Relaxed structures from a DFT study of O2 adsorbed on fluorinated monoclinic ZrO2(-111), with 18.0 F per nm²

They can include metastable forms and reference structures, such as a clean host or a free molecule. Learned potentials proposed many of the starting structures, and made any amorphous part.

A slab (F48O50Zr36, net moment 2 μB), relaxed in r2SCAN+rVV10 with the first 48 atoms held:
134
Lattice="11.9703 0 0 -4.9808 11.1149 0 0 0 28" pbc="T T F"
F 9.416 1.998 5.005
F 3.769 5.708 5.004
F -1.879 9.416 5
F 6.556 1.361 5.582
F 0.907 5.067 5.582
F 7.224 8.771 5.582
F 2.499 2.95 5.812
F 8.819 6.657 5.812
F 3.168 10.36 5.813
F -0.054 2.424 5.918
F 6.268 6.127 5.92
F 0.618 9.832 5.919
F 1.662 0.015 6.116
F 7.983 3.722 6.116
F 2.332 7.427 6.116
F 10.669 0.321 6.457
F 5.018 4.027 6.457
F -0.633 7.733 6.457
Zr 9.733 2.516 6.792
Zr 4.082 6.221 6.792
Zr -1.568 9.925 6.79
O 4.276 0.652 6.855
O -1.375 4.358 6.854
O 4.945 8.062 6.856
Zr 6.382 0.217 7.083
Zr 0.731 3.923 7.081
Zr 7.05 7.628 7.082
Zr 3.832 2.529 7.253
Zr -1.818 6.235 7.253
Zr 4.502 9.94 7.253
F 8.421 0.907 7.529
F 2.77 4.612 7.528
F -2.88 8.319 7.529
Zr 0.495 0.382 7.725
Zr 6.815 4.087 7.724
Zr 1.165 7.793 7.724
F 1.828 2.098 7.913
F 8.149 5.802 7.914
F 2.499 9.507 7.915
O 5.924 2.207 7.965
O 0.273 5.912 7.965
O 6.593 9.617 7.966
O -0.662 2.122 8.224
O 5.658 5.827 8.225
O 0.008 9.533 8.225
O 8.57 3.279 8.473
O 2.92 6.984 8.473
O -2.73 10.69 8.473
O 3.851 2.964 9.198
O -1.799 6.671 9.198
O 4.521 10.374 9.202
O 6.658 0.242 9.516
O 1.004 3.946 9.512
O 7.325 7.652 9.513
O 0.223 0.289 9.84
O 6.544 3.992 9.84
O 0.893 7.699 9.839
Zr 5.556 2.02 10.127
Zr -0.093 5.725 10.125
Zr 6.227 9.429 10.128
O 4.252 0.462 10.312
Zr -0.285 2.362 10.338
O -1.4 4.166 10.309
Zr 6.035 6.067 10.336
O 4.922 7.872 10.314
Zr 0.387 9.772 10.339
Zr 8.607 3.54 10.543
Zr 2.956 7.245 10.544
Zr -2.694 10.951 10.545
O 9.72 1.735 10.566
O 4.069 5.441 10.561
O -1.578 9.146 10.566
Zr 2.769 3.884 10.749
Zr -2.88 7.588 10.749
Zr 8.421 0.175 10.755
O 1.778 1.909 11.034
O 8.098 5.612 11.032
O 2.45 9.316 11.036
O 7.32 1.956 11.373
O 1.668 5.664 11.367
O -3.979 9.368 11.367
O 4.476 2.938 11.68
O -1.173 6.637 11.682
O 5.146 10.342 11.692
O -0.254 2.625 12.406
O 6.061 6.314 12.405
O 0.42 10.031 12.407
O 2.666 0.085 12.659
O 8.985 3.788 12.657
O 3.335 7.489 12.657
O 2.398 3.695 12.903
O -3.25 7.394 12.899
O 3.071 11.098 12.909
F 0.18 0.106 12.954
F 6.5 3.801 12.971
F 0.848 7.508 12.971
Zr 1.511 1.82 13.145
Zr 7.829 5.523 13.143
Zr 2.181 9.225 13.149
F 5.544 1.284 13.349
F 6.228 8.674 13.346
F -0.099 4.981 13.357
Zr 4.49 3.367 13.627
Zr -1.158 7.066 13.626
Zr 5.174 10.769 13.636
Zr 7.595 1.973 13.782
Zr 1.943 5.679 13.802
Zr -3.699 9.381 13.798
O 9.701 1.534 14.006
O 4.046 5.247 14.022
O -1.59 8.948 14.003
Zr -1.416 3.381 14.1
Zr 4.907 7.087 14.099
Zr -0.741 10.795 14.104
F 3.295 1.878 14.431
F -2.353 5.574 14.429
F 3.98 9.275 14.424
F 0.337 2.164 14.758
F 6.665 5.884 14.758
F 1.016 9.586 14.761
F 8.398 3.444 14.974
F 2.74 7.17 14.972
F 6.577 10.32 15.034
F -2.88 10.858 14.978
F 5.824 2.954 15.067
F 0.186 6.642 15.066
F 7.378 0.832 15.277
F 1.773 4.521 15.293
F 8.128 8.21 15.285
F 4.571 0.201 15.887
F -1.086 3.895 15.886
F 5.237 7.611 15.884
O 9.572 0.002 16.723
O 9.802 1.112 17.132

A slab (F48O50Zr36, net moment 2 μB), relaxed in r2SCAN+rVV10 with the first 48 atoms held:
134
Lattice="11.9703 0 0 -4.9808 11.1149 0 0 0 28" pbc="T T F"
F 9.416 1.998 5.005
F 3.769 5.708 5.004
F -1.879 9.416 5
F 6.556 1.361 5.582
F 0.907 5.067 5.582
F 7.224 8.771 5.582
F 2.499 2.95 5.812
F 8.819 6.657 5.812
F 3.168 10.36 5.813
F -0.054 2.424 5.918
F 6.268 6.127 5.92
F 0.618 9.832 5.919
F 1.662 0.015 6.116
F 7.983 3.722 6.116
F 2.332 7.427 6.116
F 10.669 0.321 6.457
F 5.018 4.027 6.457
F -0.633 7.733 6.457
Zr 9.733 2.516 6.792
Zr 4.082 6.221 6.792
Zr -1.568 9.925 6.79
O 4.276 0.652 6.855
O -1.375 4.358 6.854
O 4.945 8.062 6.856
Zr 6.382 0.217 7.083
Zr 0.731 3.923 7.081
Zr 7.05 7.628 7.082
Zr 3.832 2.529 7.253
Zr -1.818 6.235 7.253
Zr 4.502 9.94 7.253
F 8.421 0.907 7.529
F 2.77 4.612 7.528
F -2.88 8.319 7.529
Zr 0.495 0.382 7.725
Zr 6.815 4.087 7.724
Zr 1.165 7.793 7.724
F 1.828 2.098 7.913
F 8.149 5.802 7.914
F 2.499 9.507 7.915
O 5.924 2.207 7.965
O 0.273 5.912 7.965
O 6.593 9.617 7.966
O -0.662 2.122 8.224
O 5.658 5.827 8.225
O 0.008 9.533 8.225
O 8.57 3.279 8.473
O 2.92 6.984 8.473
O -2.73 10.69 8.473
O 3.851 2.964 9.198
O -1.799 6.671 9.198
O 4.521 10.374 9.202
O 6.658 0.242 9.516
O 1.004 3.946 9.511
O 7.325 7.652 9.514
O 0.223 0.289 9.84
O 6.544 3.993 9.84
O 0.894 7.7 9.839
Zr 5.557 2.02 10.126
Zr -0.093 5.724 10.125
Zr 6.227 9.43 10.129
O 4.252 0.462 10.31
Zr -0.284 2.362 10.337
O -1.399 4.166 10.308
Zr 6.036 6.067 10.337
O 4.922 7.872 10.316
Zr 0.386 9.773 10.338
Zr 8.607 3.541 10.543
Zr 2.956 7.244 10.543
Zr -2.694 10.951 10.544
O 9.72 1.736 10.565
O 4.07 5.441 10.561
O -1.579 9.146 10.566
Zr 2.768 3.884 10.748
Zr -2.88 7.588 10.75
Zr 8.421 0.176 10.756
O 1.778 1.909 11.034
O 8.098 5.612 11.034
O 2.451 9.316 11.036
O 7.321 1.957 11.373
O 1.668 5.663 11.365
O -3.979 9.368 11.368
O 4.476 2.938 11.679
O -1.173 6.637 11.681
O 5.146 10.345 11.694
O -0.255 2.623 12.406
O 6.062 6.314 12.406
O 0.42 10.032 12.406
O 2.668 0.086 12.657
O 8.989 3.788 12.655
O 3.332 7.483 12.657
O 2.399 3.696 12.902
O -3.25 7.394 12.9
O 3.072 11.1 12.911
F 0.18 0.107 12.956
F 6.501 3.801 12.969
F 0.847 7.509 12.969
Zr 1.512 1.82 13.145
Zr 7.831 5.521 13.146
Zr 2.181 9.225 13.145
F 5.545 1.284 13.348
F 6.23 8.675 13.345
F -0.097 4.982 13.357
Zr 4.491 3.367 13.625
Zr -1.158 7.067 13.626
Zr 5.175 10.773 13.638
Zr 7.593 1.974 13.785
Zr 1.945 5.681 13.801
Zr -3.699 9.381 13.799
O 9.699 1.537 14.017
O 4.048 5.247 14.023
O -1.59 8.949 14.003
Zr -1.415 3.382 14.099
Zr 4.908 7.087 14.097
Zr -0.741 10.796 14.103
F 3.297 1.879 14.431
F -2.35 5.576 14.43
F 3.982 9.268 14.41
F 0.341 2.171 14.758
F 6.665 5.887 14.759
F 1.019 9.588 14.76
F 8.39 3.456 14.966
F 2.742 7.17 14.974
F 6.573 10.322 15.036
F -2.882 10.861 14.975
F 5.824 2.953 15.066
F 0.187 6.644 15.065
F 7.376 0.833 15.281
F 1.776 4.524 15.294
F 8.127 8.212 15.288
F 4.57 0.199 15.887
F -1.092 3.892 15.887
F 5.238 7.62 15.881
O 4.502 10.879 16.744
O 3.673 10.177 17.263

A slab (F48O50Zr36, net moment 2 μB), relaxed in r2SCAN+rVV10 with the first 48 atoms held:
134
Lattice="11.9703 0 0 -4.9808 11.1149 0 0 0 28" pbc="T T F"
F 9.416 1.998 5.005
F 3.769 5.708 5.004
F -1.879 9.416 5
F 6.556 1.361 5.582
F 0.907 5.067 5.582
F 7.224 8.771 5.582
F 2.499 2.95 5.812
F 8.819 6.657 5.812
F 3.168 10.36 5.813
F -0.054 2.424 5.918
F 6.268 6.127 5.92
F 0.618 9.832 5.919
F 1.662 0.015 6.116
F 7.983 3.722 6.116
F 2.332 7.427 6.116
F 10.669 0.321 6.457
F 5.018 4.027 6.457
F -0.633 7.733 6.457
Zr 9.733 2.516 6.792
Zr 4.082 6.221 6.792
Zr -1.568 9.925 6.79
O 4.276 0.652 6.855
O -1.375 4.358 6.854
O 4.945 8.062 6.856
Zr 6.382 0.217 7.083
Zr 0.731 3.923 7.081
Zr 7.05 7.628 7.082
Zr 3.832 2.529 7.253
Zr -1.818 6.235 7.253
Zr 4.502 9.94 7.253
F 8.421 0.907 7.529
F 2.77 4.612 7.528
F -2.88 8.319 7.529
Zr 0.495 0.382 7.725
Zr 6.815 4.087 7.724
Zr 1.165 7.793 7.724
F 1.828 2.098 7.913
F 8.149 5.802 7.914
F 2.499 9.507 7.915
O 5.924 2.207 7.965
O 0.273 5.912 7.965
O 6.593 9.617 7.966
O -0.662 2.122 8.224
O 5.658 5.827 8.225
O 0.008 9.533 8.225
O 8.57 3.279 8.473
O 2.92 6.984 8.473
O -2.73 10.69 8.473
O 3.851 2.964 9.202
O -1.799 6.67 9.198
O 4.521 10.376 9.198
O 6.655 0.242 9.514
O 1.007 3.947 9.516
O 7.324 7.65 9.511
O 0.224 0.29 9.84
O 6.543 3.993 9.84
O 0.894 7.698 9.839
Zr 5.557 2.02 10.129
Zr -0.094 5.725 10.126
Zr 6.227 9.429 10.125
O 4.253 0.462 10.316
Zr -0.283 2.363 10.338
O -1.399 4.167 10.309
Zr 6.036 6.067 10.337
O 4.921 7.871 10.309
Zr 0.386 9.772 10.337
Zr 8.607 3.541 10.545
Zr 2.957 7.246 10.543
Zr -2.694 10.949 10.543
O 9.722 1.737 10.566
O 4.07 5.441 10.566
O -1.581 9.146 10.561
Zr -2.882 7.589 10.748
Zr 8.421 0.178 10.75
Zr 2.771 3.881 10.755
O 1.781 1.906 11.036
O 8.098 5.614 11.034
O 2.448 9.317 11.034
O 7.322 1.958 11.368
O 1.67 5.662 11.373
O -3.983 9.368 11.365
O 4.477 2.935 11.693
O -1.175 6.643 11.679
O 5.147 10.342 11.682
O -0.25 2.622 12.405
O 6.065 6.327 12.406
O 0.412 10.019 12.406
O 2.662 0.073 12.656
O 8.988 3.792 12.657
O 3.338 7.493 12.655
O 2.402 3.69 12.911
O -3.252 7.401 12.902
O 3.07 11.099 12.901
F 0.178 0.099 12.97
F 6.501 3.811 12.956
F 0.85 7.506 12.969
Zr 1.511 1.815 13.145
Zr 7.832 5.525 13.145
Zr 2.18 9.226 13.147
F 5.56 1.266 13.346
F -0.105 4.989 13.349
F 6.223 8.687 13.357
Zr 4.505 3.363 13.638
Zr -1.16 7.072 13.626
Zr 5.162 10.772 13.626
Zr 7.601 1.971 13.799
Zr 1.943 5.679 13.786
Zr -3.706 9.386 13.8
O 9.711 1.54 14.004
O 4.049 5.241 14.018
O -1.602 8.952 14.022
Zr -1.41 3.386 14.103
Zr 4.905 7.087 14.099
Zr -0.743 10.793 14.098
F 3.312 1.857 14.409
F -2.353 5.583 14.431
F 3.97 9.281 14.43
F 0.35 2.179 14.76
F 6.661 5.875 14.758
F 1.014 9.593 14.759
F 5.903 2.913 15.036
F 8.418 3.452 14.975
F 2.739 7.162 14.967
F -2.908 10.875 14.973
F 0.174 6.658 15.066
F 6.506 10.349 15.065
F 7.457 0.803 15.288
F 1.726 4.538 15.281
F 8.095 8.23 15.293
F 4.567 0.209 15.882
F -1.081 3.903 15.888
F 5.229 7.598 15.887
O 3.826 3.455 16.749
O 2.994 2.75 17.259

A slab (F48O50Zr36, net moment 2 μB), relaxed in r2SCAN+rVV10 with the first 48 atoms held:
134
Lattice="11.9703 0 0 -4.9808 11.1149 0 0 0 28" pbc="T T F"
F 9.416 1.998 5.005
F 3.769 5.708 5.004
F -1.879 9.416 5
F 6.556 1.361 5.582
F 0.907 5.067 5.582
F 7.224 8.771 5.582
F 2.499 2.95 5.812
F 8.819 6.657 5.812
F 3.168 10.36 5.813
F -0.054 2.424 5.918
F 6.268 6.127 5.92
F 0.618 9.832 5.919
F 1.662 0.015 6.116
F 7.983 3.722 6.116
F 2.332 7.427 6.116
F 10.669 0.321 6.457
F 5.018 4.027 6.457
F -0.633 7.733 6.457
Zr 9.733 2.516 6.792
Zr 4.082 6.221 6.792
Zr -1.568 9.925 6.79
O 4.276 0.652 6.855
O -1.375 4.358 6.854
O 4.945 8.062 6.856
Zr 6.382 0.217 7.083
Zr 0.731 3.923 7.081
Zr 7.05 7.628 7.082
Zr 3.832 2.529 7.253
Zr -1.818 6.235 7.253
Zr 4.502 9.94 7.253
F 8.421 0.907 7.529
F 2.77 4.612 7.528
F -2.88 8.319 7.529
Zr 0.495 0.382 7.725
Zr 6.815 4.087 7.724
Zr 1.165 7.793 7.724
F 1.828 2.098 7.913
F 8.149 5.802 7.914
F 2.499 9.507 7.915
O 5.924 2.207 7.965
O 0.273 5.912 7.965
O 6.593 9.617 7.966
O -0.662 2.122 8.224
O 5.658 5.827 8.225
O 0.008 9.533 8.225
O 8.57 3.279 8.473
O 2.92 6.984 8.473
O -2.73 10.69 8.473
O 3.851 2.964 9.198
O -1.799 6.671 9.198
O 4.521 10.374 9.203
O 6.658 0.242 9.517
O 1.005 3.946 9.511
O 7.325 7.652 9.514
O 0.223 0.288 9.84
O 6.544 3.992 9.839
O 0.894 7.7 9.839
Zr 5.556 2.02 10.126
Zr -0.093 5.725 10.124
Zr 6.226 9.43 10.13
O 4.252 0.462 10.311
Zr -0.285 2.362 10.337
O -1.399 4.166 10.306
Zr 6.036 6.067 10.336
O 4.922 7.872 10.316
Zr 0.387 9.772 10.338
Zr 8.607 3.541 10.542
Zr 2.956 7.245 10.544
Zr -2.694 10.951 10.545
O 9.72 1.736 10.565
O 4.069 5.442 10.561
O -1.579 9.146 10.566
Zr 2.768 3.884 10.748
Zr -2.88 7.587 10.749
Zr 8.421 0.176 10.756
O 1.778 1.909 11.034
O 8.098 5.612 11.033
O 2.45 9.316 11.036
O 7.32 1.957 11.374
O 1.668 5.664 11.366
O -3.979 9.368 11.369
O 4.475 2.939 11.679
O -1.172 6.637 11.681
O 5.146 10.346 11.696
O -0.255 2.623 12.405
O 6.062 6.312 12.406
O 0.421 10.031 12.406
O 2.667 0.086 12.658
O 8.99 3.791 12.653
O 3.335 7.488 12.657
O 2.398 3.696 12.903
O -3.249 7.392 12.899
O 3.072 11.098 12.91
F 0.18 0.107 12.958
F 6.5 3.8 12.968
F 0.849 7.508 12.97
Zr 1.511 1.82 13.144
Zr 7.83 5.52 13.146
Zr 2.182 9.226 13.148
F 5.54 1.284 13.346
F 6.226 8.672 13.342
F -0.097 4.981 13.357
Zr 4.489 3.367 13.625
Zr -1.157 7.066 13.625
Zr 5.175 10.774 13.641
Zr 7.59 1.973 13.783
Zr 1.944 5.681 13.802
Zr -3.699 9.379 13.796
O 9.696 1.538 14.011
O 4.047 5.247 14.021
O -1.589 8.948 14.001
Zr -1.416 3.383 14.096
Zr 4.908 7.087 14.097
Zr -0.742 10.795 14.103
F 3.295 1.878 14.431
F -2.349 5.574 14.43
F 3.981 9.275 14.424
F 0.339 2.167 14.757
F 6.664 5.885 14.758
F 1.017 9.585 14.761
F 8.386 3.457 14.963
F 2.742 7.171 14.973
F 6.581 10.306 15.033
F -2.881 10.858 14.976
F 5.82 2.954 15.066
F 0.186 6.643 15.065
F 7.363 0.832 15.274
F 1.774 4.524 15.294
F 8.131 8.205 15.284
F 4.569 0.197 15.888
F -1.096 3.885 15.888
F 5.238 7.615 15.883
O 9.58 0.046 16.646
O 4.761 10.253 17.42

A slab (F48O50Zr36, net moment 2 μB), relaxed in r2SCAN+rVV10 with the first 48 atoms held:
134
Lattice="11.9703 0 0 -4.9808 11.1149 0 0 0 28" pbc="T T F"
F 9.416 1.998 5.005
F 3.769 5.708 5.004
F -1.879 9.416 5
F 6.556 1.361 5.582
F 0.907 5.067 5.582
F 7.224 8.771 5.582
F 2.499 2.95 5.812
F 8.819 6.657 5.812
F 3.168 10.36 5.813
F -0.054 2.424 5.918
F 6.268 6.127 5.92
F 0.618 9.832 5.919
F 1.662 0.015 6.116
F 7.983 3.722 6.116
F 2.332 7.427 6.116
F 10.669 0.321 6.457
F 5.018 4.027 6.457
F -0.633 7.733 6.457
Zr 9.733 2.516 6.792
Zr 4.082 6.221 6.792
Zr -1.568 9.925 6.79
O 4.276 0.652 6.855
O -1.375 4.358 6.854
O 4.945 8.062 6.856
Zr 6.382 0.217 7.083
Zr 0.731 3.923 7.081
Zr 7.05 7.628 7.082
Zr 3.832 2.529 7.253
Zr -1.818 6.235 7.253
Zr 4.502 9.94 7.253
F 8.421 0.907 7.529
F 2.77 4.612 7.528
F -2.88 8.319 7.529
Zr 0.495 0.382 7.725
Zr 6.815 4.087 7.724
Zr 1.165 7.793 7.724
F 1.828 2.098 7.913
F 8.149 5.802 7.914
F 2.499 9.507 7.915
O 5.924 2.207 7.965
O 0.273 5.912 7.965
O 6.593 9.617 7.966
O -0.662 2.122 8.224
O 5.658 5.827 8.225
O 0.008 9.533 8.225
O 8.57 3.279 8.473
O 2.92 6.984 8.473
O -2.73 10.69 8.473
O 3.851 2.965 9.198
O -1.799 6.67 9.201
O 4.521 10.374 9.198
O 6.655 0.241 9.512
O 1.005 3.947 9.513
O 7.327 7.652 9.516
O 0.224 0.288 9.84
O 6.544 3.994 9.839
O 0.893 7.699 9.84
Zr 5.558 2.02 10.125
Zr -0.093 5.725 10.128
Zr 6.225 9.43 10.127
O 4.251 0.461 10.309
Zr -0.284 2.362 10.336
O -1.398 4.167 10.313
Zr 6.037 6.067 10.338
O 4.921 7.872 10.311
Zr 0.385 9.772 10.338
Zr 8.606 3.541 10.544
Zr 2.957 7.246 10.545
Zr -2.693 10.951 10.542
O 9.72 1.737 10.562
O 4.072 5.442 10.566
O -1.58 9.145 10.566
Zr 8.419 0.179 10.749
Zr 2.77 3.883 10.749
Zr -2.88 7.585 10.754
O 1.778 1.907 11.033
O 8.1 5.611 11.036
O 2.448 9.319 11.034
O 7.319 1.959 11.367
O 1.671 5.663 11.367
O -3.98 9.367 11.373
O 4.477 2.932 11.681
O -1.175 6.638 11.692
O 5.145 10.348 11.68
O -0.258 2.61 12.405
O 6.071 6.327 12.406
O 0.416 10.034 12.406
O 2.666 0.084 12.656
O 8.986 3.785 12.657
O 3.337 7.496 12.658
O 2.401 3.69 12.899
O -3.248 7.394 12.908
O 3.068 11.105 12.903
F 0.18 0.097 12.969
F 6.498 3.803 12.97
F 0.849 7.516 12.953
Zr 1.51 1.818 13.144
Zr 7.832 5.521 13.149
Zr 2.18 9.229 13.146
F -0.093 4.97 13.346
F 6.213 8.694 13.348
F 5.552 1.276 13.357
Zr 4.492 3.362 13.626
Zr -1.146 7.065 13.635
Zr 5.16 10.777 13.626
Zr 7.593 1.975 13.801
Zr 1.951 5.676 13.797
Zr -3.707 9.384 13.78
O 9.697 1.542 14.021
O 4.06 5.244 14.003
O -1.6 8.945 14.006
Zr -1.413 3.383 14.099
Zr 4.91 7.09 14.103
Zr -0.746 10.791 14.099
F 3.298 1.871 14.429
F -2.341 5.571 14.424
F 3.965 9.289 14.431
F 0.344 2.179 14.758
F 6.665 5.88 14.761
F 1.006 9.574 14.759
F 8.391 3.465 14.972
F 0.255 6.616 15.034
F 2.768 7.156 14.975
F -2.905 10.857 14.971
F 5.836 2.938 15.065
F 6.494 10.363 15.066
F 7.423 0.816 15.293
F 1.806 4.506 15.285
F 8.046 8.241 15.275
F 4.563 0.19 15.886
F -1.083 3.906 15.883
F 5.239 7.61 15.887
O -1.729 7.415 16.73
O -1.537 8.533 17.138
